Relaxed structures: Cmcm MgTi2O5(001) on R-3c InF3(01-12)

3 cells of MgTi2O5(001) on 2 of InF3(01-12), with [3-10] along [20-2-1]; the film is strained by +4.7% and +2.7% in the plane and −2.3% along its normal. The learned potential PET-MAD placed the film on the substrate, for up to three pairs of terminations. DFT then relaxed up to 6 Å on each side of the interface, with the rest of the substrate held and the rest of the film rigid, and the same atoms of each slab alone.

The interface (60 F, 20 In, 12 Mg, 60 O and 24 Ti atoms), relaxed in r2SCAN+rVV10:
176
Lattice="5.0827 5.7461 0 -5.0827 5.7461 0 0 0 50.4" pbc="T T F"
F -3.433 5.462 6.604
F 1.65 5.462 6.604
F -1.533 3.515 7.775
F -1.533 9.261 7.775
F -0.817 6.422 7.864
F 4.266 6.422 7.864
In -2.54 5.303 8.328
In 2.543 5.303 8.328
In -0.031 2.406 8.575
In -0.031 8.152 8.575
F -3.377 7.158 8.983
F 1.706 7.158 8.983
F 0.923 4.131 9.054
F 0.923 9.877 9.054
F -1.833 5.039 10.295
F 3.249 5.039 10.295
F -0.889 2.148 10.419
F -0.889 7.894 10.419
F 1.653 2.966 11.658
F -4.21 5.84 11.653
F 0.872 5.84 11.653
F 1.653 8.713 11.658
In 0 1.875 12.258
In -2.541 4.748 12.258
In 2.541 4.748 12.258
In 0 7.622 12.258
F -0.868 3.668 12.858
F -1.673 6.541 12.858
F 3.409 6.541 12.858
F -0.868 9.414 12.858
F 0.805 1.563 14.151
F -3.347 4.436 14.151
F 1.736 4.436 14.151
F 0.805 7.309 14.151
F -1.673 2.33 15.443
F -0.868 5.204 15.443
F 4.215 5.204 15.443
F -1.673 8.077 15.443
In 0 1.25 16.043
In -2.541 4.123 16.043
In 2.541 4.123 16.043
In 0 6.996 16.043
F 0.868 3.043 16.643
F -3.409 5.916 16.643
F 1.673 5.916 16.643
F 0.868 8.789 16.643
F -0.806 0.938 17.935
F -1.736 3.811 17.935
F 3.347 3.811 17.935
F -0.806 6.684 17.935
F 0.868 4.579 19.228
F -3.409 7.452 19.228
F 1.673 7.452 19.228
F 0.868 10.325 19.228
In 0.004 0.623 19.808
In 2.536 3.507 19.818
In 0.007 6.37 19.803
In -2.548 3.49 19.861
F 3.3 5.397 20.182
F -0.853 2.408 20.396
F -1.643 5.284 20.387
F -0.857 8.191 20.363
F 1.477 3.077 21.598
F -4.292 5.723 21.634
F 0.86 6.411 21.717
F 2.142 8.938 21.924
F 3.658 4.22 22.36
F -1.753 6.961 22.738
F -0.656 4.503 23.048
F 3.718 6.816 23.031
In 2.403 2.944 23.429
In -0.032 10.995 23.468
In 0.061 6.448 23.596
In -1.78 2.953 23.732
F 1.02 1.321 23.916
F 1.594 4.903 24.056
F -0.585 8.639 24.209
F -3.287 4.375 24.279
F 1.661 7.602 24.507
O -0.62 2.941 25.536
F 2 2.923 25.47
O -0.347 6.285 25.632
O -0.251 10.91 25.601
Mg 0.659 9.012 25.672
Mg 0.657 1.31 25.839
Mg 0.713 4.527 25.816
O 2.123 8.825 26.949
O 2.226 5.055 26.975
O -2.857 6.602 26.963
Ti -1.034 6.723 27.32
O -0.545 8.66 27.313
Ti 3.992 4.994 27.402
Ti -1.222 2.972 27.461
O -0.523 1.121 27.557
O -0.457 4.705 27.618
O 0.712 6.784 28.631
O 0.954 2.906 28.721
Ti -3.666 6.712 28.749
Ti 1.24 8.641 28.704
O 0.71 10.584 28.657
Ti 1.359 4.777 28.76
O -2.039 2.853 29.193
O 3.148 4.827 29.18
O -1.926 6.676 29.182
O 0.48 1.003 30.526
Mg -0.406 2.898 30.502
O 0.478 4.85 30.511
Mg -0.41 6.751 30.501
O 0.449 8.677 30.516
Mg -0.405 10.594 30.507
O -1.968 2.968 31.83
O 3.115 4.884 31.83
O -1.968 6.799 31.83
Ti 1.337 4.821 32.313
Ti -3.746 6.737 32.313
Ti 1.337 8.652 32.313
O 0.769 2.933 32.359
O 0.769 6.764 32.359
O 0.769 10.594 32.359
O -0.525 1.023 33.546
O -0.525 4.854 33.546
O -0.525 8.684 33.546
Ti -1.091 2.98 33.591
Ti 3.992 4.896 33.591
Ti -1.091 6.811 33.591
O 2.213 4.827 34.073
O -2.87 6.743 34.073
O 2.213 8.658 34.073
Mg 0.655 1.02 35.387
O -0.217 2.937 35.386
Mg 0.655 4.85 35.387
O -0.217 6.768 35.386
Mg 0.655 8.681 35.387
O -0.217 10.598 35.386
O 2.213 4.824 36.701
O -2.87 6.74 36.701
O 2.213 8.655 36.701
O -0.524 1.023 37.228
Ti -1.092 2.98 37.183
O -0.524 4.854 37.228
Ti 3.991 4.895 37.183
Ti -1.092 6.81 37.183
O -0.524 8.685 37.228
O 0.769 2.933 38.416
O 0.769 6.764 38.416
O 0.769 10.595 38.416
Ti 1.336 4.819 38.462
Ti -3.747 6.735 38.462
Ti 1.336 8.65 38.462
O -1.968 2.969 38.943
O 3.115 4.885 38.943
O -1.968 6.8 38.943
Mg -0.377 2.922 40.205
Mg -0.377 6.752 40.205
Mg -0.377 10.583 40.205
O 0.472 1.008 40.277
O 0.472 4.839 40.277
O 0.472 8.67 40.277
O -2.008 2.908 41.516
O 3.075 4.824 41.516
O -2.008 6.739 41.516
O 0.715 2.922 42.14
O 0.715 6.753 42.14
O 0.715 10.584 42.14
Ti 1.173 4.828 42.231
Ti -3.909 6.744 42.231
Ti 1.173 8.659 42.231
Ti -1.197 2.917 43.086
Ti 3.885 4.833 43.086
Ti -1.197 6.748 43.086
O -0.607 1.004 43.233
O -0.607 4.835 43.233
O -0.607 8.666 43.233
O 2.221 4.841 43.794
O -2.861 6.756 43.794
O 2.221 8.671 43.794

The strained slab of Cmcm MgTi2O5(001) alone (12 Mg, 60 O and 24 Ti atoms), relaxed in r2SCAN+rVV10:
96
Lattice="5.0827 5.7461 0 -5.0827 5.7461 0 0 0 32" pbc="T T F"
O -0.092 2.929 6.985
O -0.092 6.76 6.985
O -0.092 10.591 6.985
Mg 0.531 1.015 7.111
Mg 0.531 4.845 7.11
Mg 0.531 8.676 7.11
O 2.217 4.848 8.104
O -2.865 6.764 8.104
O 2.217 8.679 8.104
Ti -1.08 2.933 8.608
Ti 4.003 4.848 8.608
Ti -1.079 6.764 8.608
O -0.574 1.013 8.778
O -0.574 4.844 8.778
O -0.573 8.674 8.778
O 0.784 2.93 9.908
O 0.784 6.761 9.909
O 0.784 10.592 9.908
Ti 1.346 4.837 9.977
Ti -3.737 6.752 9.977
Ti 1.346 8.668 9.977
O -1.992 2.919 10.415
O 3.09 4.834 10.415
O -1.992 6.75 10.415
O 0.472 1.016 11.743
Mg -0.412 2.93 11.721
O 0.472 4.847 11.742
Mg -0.412 6.76 11.721
O 0.472 8.678 11.742
Mg -0.412 10.591 11.721
O -1.968 2.971 13.056
O 3.115 4.886 13.056
O -1.968 6.802 13.056
Ti 1.337 4.824 13.539
Ti -3.746 6.739 13.539
Ti 1.337 8.655 13.539
O 0.769 2.936 13.585
O 0.769 6.767 13.585
O 0.769 10.597 13.585
O -0.525 1.026 14.772
Ti -1.091 2.983 14.817
O -0.525 4.857 14.772
Ti 3.992 4.899 14.817
Ti -1.091 6.814 14.817
O -0.525 8.687 14.772
O 2.213 4.83 15.299
O -2.87 6.746 15.299
O 2.213 8.661 15.299
Mg 0.655 1.022 16.613
O -0.217 2.94 16.612
Mg 0.655 4.853 16.613
O -0.217 6.771 16.612
Mg 0.655 8.684 16.613
O -0.217 10.601 16.612
O 2.213 4.827 17.927
O -2.87 6.742 17.927
O 2.213 8.658 17.927
Ti -1.091 2.982 18.409
Ti 3.991 4.898 18.409
Ti -1.091 6.813 18.409
O -0.524 1.026 18.454
O -0.524 4.857 18.454
O -0.524 8.688 18.454
O 0.769 2.936 19.642
O 0.769 6.766 19.642
O 0.769 10.597 19.642
Ti 1.336 4.822 19.688
Ti -3.747 6.737 19.688
Ti 1.336 8.653 19.688
O -1.967 2.972 20.169
O 3.115 4.888 20.169
O -1.967 6.803 20.169
Mg -0.377 2.925 21.43
Mg -0.377 6.755 21.43
Mg -0.377 10.586 21.43
O 0.472 1.011 21.503
O 0.472 4.842 21.503
O 0.472 8.673 21.503
O -2.008 2.911 22.742
O 3.075 4.826 22.742
O -2.008 6.742 22.742
O 0.715 2.925 23.366
O 0.715 6.756 23.366
O 0.715 10.587 23.366
Ti 1.173 4.831 23.457
Ti -3.909 6.746 23.457
Ti 1.173 8.662 23.457
Ti -1.197 2.92 24.312
Ti 3.886 4.836 24.312
Ti -1.197 6.751 24.312
O -0.607 1.007 24.459
O -0.607 4.838 24.459
O -0.607 8.668 24.459
O 2.221 4.844 25.02
O -2.861 6.759 25.02
O 2.221 8.674 25.02

The interface (60 F, 20 In, 12 Mg, 60 O and 24 Ti atoms), relaxed in r2SCAN+rVV10:
176
Lattice="5.0827 5.7461 0 -5.0827 5.7461 0 0 0 50.4" pbc="T T F"
F -3.433 5.462 6.503
F 1.65 5.462 6.503
F -1.533 3.515 7.675
F -1.533 9.261 7.675
F -0.817 6.422 7.764
F 4.266 6.422 7.764
In -2.54 5.303 8.227
In 2.543 5.303 8.227
In -0.031 2.406 8.475
In -0.031 8.152 8.475
F -3.377 7.158 8.882
F 1.706 7.158 8.882
F 0.923 4.131 8.954
F 0.923 9.877 8.954
F -1.833 5.039 10.194
F 3.249 5.039 10.194
F -0.889 2.148 10.319
F -0.889 7.894 10.319
F 1.653 2.966 11.557
F -4.21 5.84 11.553
F 0.872 5.84 11.553
F 1.653 8.713 11.557
In 0 1.875 12.158
In -2.541 4.748 12.158
In 2.541 4.748 12.158
In 0 7.622 12.158
F -0.868 3.668 12.758
F -1.673 6.541 12.758
F 3.409 6.541 12.758
F -0.868 9.414 12.758
F 0.805 1.563 14.05
F -3.347 4.436 14.05
F 1.736 4.436 14.05
F 0.805 7.309 14.05
F -1.673 2.33 15.343
F -0.868 5.204 15.343
F 4.215 5.204 15.343
F -1.673 8.077 15.343
In 0 1.25 15.942
In -2.541 4.123 15.942
In 2.541 4.123 15.942
In 0 6.996 15.942
F 0.868 3.043 16.542
F -3.409 5.916 16.542
F 1.673 5.916 16.542
F 0.868 8.789 16.542
F -0.806 0.938 17.835
F -1.736 3.811 17.835
F 3.347 3.811 17.835
F -0.806 6.684 17.835
F 0.868 4.579 19.127
F -3.409 7.452 19.127
F 1.673 7.452 19.127
F 0.868 10.325 19.127
In -2.536 3.503 19.719
In 2.539 3.499 19.658
In 0.004 6.371 19.735
In 0.014 0.615 19.782
F -0.838 2.439 20.224
F -1.68 5.308 20.285
F 3.385 5.283 20.28
F -0.923 8.147 20.369
F 1.5 3.159 21.42
F -4.351 5.942 21.719
F 0.692 6.09 21.676
F 1.94 9.056 21.686
F 3.666 7.042 22.617
F -1.008 9.82 22.78
F -1.744 6.809 22.898
In 2.423 2.886 23.178
F -0.866 4.092 23.32
In -2.438 2.825 23.593
In 4.913 5.717 23.674
In -0.022 5.969 23.655
F 0.702 7.943 23.75
F 1.618 4.713 23.852
F 0.918 1.701 24.026
F -3.261 4.725 24.311
F 2.849 6.824 24.867
F -2.034 8.649 25.113
O -0.06 6.427 25.754
O -0.19 10.847 25.759
O -0.134 3.09 25.884
Ti -3.511 4.851 26.445
O 2.143 8.734 26.355
Ti 1.566 2.924 26.463
O -2.923 6.715 26.53
Ti 1.63 6.736 26.487
O 2.116 4.844 26.641
Ti -1.101 2.946 27.494
Ti 3.893 4.839 27.504
Ti -1.168 6.75 27.507
O -1.637 4.833 27.571
O 3.432 6.803 27.58
O -1.588 8.668 27.613
O 0.694 6.911 28.05
O 0.682 10.496 28.028
O 0.728 2.828 28.113
Mg 2.32 2.927 29.412
O -1.906 2.953 29.399
Mg -2.784 4.825 29.397
O 3.18 4.875 29.371
O -1.893 6.742 29.355
Mg 2.31 6.809 29.41
O 0.736 2.98 30.691
O 0.736 6.811 30.691
O 0.736 10.642 30.691
Ti -1.042 2.909 31.173
Ti 4.04 4.825 31.173
O -1.61 4.866 31.218
Ti -1.042 6.74 31.173
O 3.473 6.781 31.218
O -1.61 8.697 31.218
O 2.179 4.871 32.406
O -2.903 6.787 32.406
O 2.179 8.702 32.406
Ti 1.613 2.985 32.452
Ti -3.47 4.9 32.452
Ti 1.613 6.816 32.452
O -0.167 2.92 32.934
O -0.167 6.75 32.934
O -0.167 10.581 32.934
Mg -1.726 2.952 34.247
O 2.489 2.955 34.246
O -2.594 4.87 34.246
Mg 3.356 4.868 34.247
Mg -1.726 6.783 34.247
O 2.489 6.786 34.246
O -0.166 2.921 35.559
O -0.166 6.752 35.559
O -0.166 10.582 35.559
Ti 1.612 2.983 36.042
Ti -3.471 4.899 36.042
Ti 1.612 6.814 36.042
O 2.179 4.871 36.088
O -2.903 6.787 36.088
O 2.179 8.702 36.088
Ti -1.043 2.909 37.32
Ti 4.04 4.824 37.32
O -1.609 4.866 37.275
Ti -1.043 6.739 37.32
O 3.473 6.781 37.275
O -1.609 8.697 37.275
O 0.736 2.977 37.802
O 0.736 6.808 37.802
O 0.736 10.638 37.802
O -1.917 2.952 39.116
Mg 2.294 2.954 39.116
Mg -2.789 4.869 39.116
O 3.165 4.867 39.116
O -1.917 6.783 39.116
Mg 2.294 6.785 39.116
O 0.726 2.934 40.433
O 0.726 6.765 40.433
O 0.726 10.596 40.433
Ti -1.01 2.933 40.877
Ti 4.073 4.848 40.877
O -1.57 4.867 40.945
Ti -1.01 6.764 40.877
O 3.513 6.783 40.945
O -1.57 8.698 40.945
O 2.135 4.864 42.074
O -2.948 6.78 42.074
O 2.135 8.695 42.074
Ti 1.636 2.955 42.255
Ti -3.447 4.871 42.255
Ti 1.636 6.786 42.255
O -0.15 2.954 42.749
O -0.15 6.785 42.749
O -0.15 10.615 42.749
Mg -1.836 2.951 43.737
Mg 3.247 4.867 43.737
Mg -1.835 6.782 43.737
O -2.45 4.867 43.871
O 2.633 6.782 43.871
O -2.45 8.697 43.871

The strained slab of Cmcm MgTi2O5(001) alone (12 Mg, 60 O and 24 Ti atoms), relaxed in r2SCAN+rVV10:
96
Lattice="5.0827 5.7461 0 -5.0827 5.7461 0 0 0 32" pbc="T T F"
O -0.167 2.951 6.995
O -0.168 6.782 6.995
O -0.168 10.612 6.995
O 2.082 4.864 7.575
O -3.001 6.779 7.575
O 2.082 8.695 7.574
Ti 1.488 2.946 7.705
Ti -3.595 4.861 7.705
Ti 1.487 6.777 7.705
Ti -1.217 2.946 8.556
Ti 3.865 4.862 8.556
Ti -1.218 6.777 8.556
O -1.665 4.866 8.653
O 3.417 6.781 8.653
O -1.666 8.697 8.653
O 0.679 2.942 9.275
O 0.68 6.772 9.275
O 0.68 10.603 9.275
O -1.913 2.953 10.508
O 3.17 4.868 10.508
O -1.913 6.784 10.508
Mg 2.327 2.95 10.575
Mg -2.756 4.866 10.575
Mg 2.327 6.781 10.575
O 0.729 2.992 11.836
O 0.729 6.823 11.836
O 0.73 10.653 11.836
Ti -1.049 2.921 12.318
Ti 4.034 4.837 12.318
Ti -1.049 6.752 12.318
O -1.616 4.878 12.363
O 3.466 6.793 12.363
O -1.616 8.708 12.363
Ti 1.606 2.997 13.597
Ti -3.477 4.912 13.597
O 2.173 4.883 13.551
O -2.91 6.799 13.551
Ti 1.606 6.828 13.597
O 2.173 8.714 13.551
O -0.173 2.931 14.078
O -0.173 6.762 14.078
O -0.173 10.593 14.078
Mg -1.733 2.964 15.391
O 2.482 2.967 15.391
O -2.6 4.882 15.391
Mg 3.35 4.88 15.391
Mg -1.733 6.795 15.391
O 2.482 6.798 15.391
O -0.172 2.933 16.703
O -0.173 6.763 16.703
O -0.172 10.594 16.703
Ti 1.605 2.995 17.187
Ti -3.477 4.91 17.187
O 2.173 4.883 17.232
O -2.91 6.799 17.232
Ti 1.605 6.826 17.187
O 2.173 8.714 17.232
O -1.616 4.878 18.419
O 3.467 6.793 18.419
O -1.616 8.709 18.419
Ti -1.05 2.92 18.465
Ti 4.033 4.836 18.465
Ti -1.05 6.751 18.465
O 0.729 2.989 18.946
O 0.729 6.819 18.946
O 0.729 10.65 18.946
O -1.924 2.964 20.26
Mg 2.287 2.966 20.26
Mg -2.795 4.881 20.26
O 3.159 4.879 20.26
O -1.924 6.795 20.26
Mg 2.287 6.797 20.26
O 0.719 2.946 21.578
O 0.719 6.777 21.578
O 0.719 10.608 21.578
Ti -1.017 2.945 22.022
Ti 4.066 4.86 22.022
Ti -1.017 6.776 22.022
O -1.576 4.879 22.089
O 3.506 6.795 22.089
O -1.576 8.71 22.089
O 2.128 4.876 23.219
O -2.955 6.792 23.219
O 2.128 8.707 23.219
Ti 1.629 2.967 23.4
Ti -3.454 4.882 23.4
Ti 1.629 6.798 23.4
O -0.156 2.966 23.894
O -0.156 6.796 23.894
O -0.156 10.627 23.894
Mg -1.842 2.963 24.882
Mg 3.241 4.878 24.882
Mg -1.842 6.794 24.882
O -2.457 4.878 25.016
O 2.626 6.794 25.016
O -2.457 8.709 25.016
